Relaxed structures: Fm-3m NdS(100) on Fm-3m Au(100)

1 cell of NdS(100) on 2 of Au(100), with [01-1] along [001]; the film is strained by +1.4% and +1.4% in the plane and −0.1% along its normal. The learned potential PET-MAD placed the film on the substrate, for up to three pairs of terminations. DFT then relaxed up to 6 Å on each side of the interface, with the rest of the substrate held and the rest of the film rigid, and the same atoms of each slab alone.

The interface (12 Au, 5 Nd and 5 S atoms), relaxed in r2SCAN+rVV10:
22
Lattice="2.9074 2.9074 0 -2.9074 2.9074 0 0 0 38.4" pbc="T T F"
Au -1.451 4.355 6.56
Au 1.456 4.355 6.56
Au 0.001 2.9 8.597
Au 0.001 5.807 8.597
Au -1.447 1.457 10.665
Au -1.447 4.364 10.665
Au -2.9 2.908 12.693
Au 0.007 2.908 12.693
Au -1.448 1.45 14.71
Au -1.448 4.357 14.718
Au 0.006 2.898 16.796
Au 0.005 5.806 16.796
Nd -1.448 4.343 19.23
S 1.459 4.342 19.811
S -1.449 4.338 22.424
Nd 1.458 4.338 22.576
Nd -1.449 4.338 25.389
S 1.458 4.338 25.389
S -1.449 4.342 28.316
Nd 1.461 4.343 28.338
Nd -1.449 4.342 31.132
S 1.458 4.342 31.387

The strained slab of Fm-3m NdS(100) alone (5 Nd and 5 S atoms), relaxed in r2SCAN+rVV10:
10
Lattice="2.9074 2.9074 0 -2.9074 2.9074 0 0 0 25.6" pbc="T T F"
S 1.457 4.318 6.968
Nd -1.451 4.318 7.291
Nd 1.458 4.316 9.931
S -1.45 4.316 9.996
Nd -1.45 4.314 12.8
S 1.458 4.314 12.8
S -1.45 4.319 15.727
Nd 1.46 4.319 15.749
Nd -1.45 4.319 18.543
S 1.457 4.319 18.798
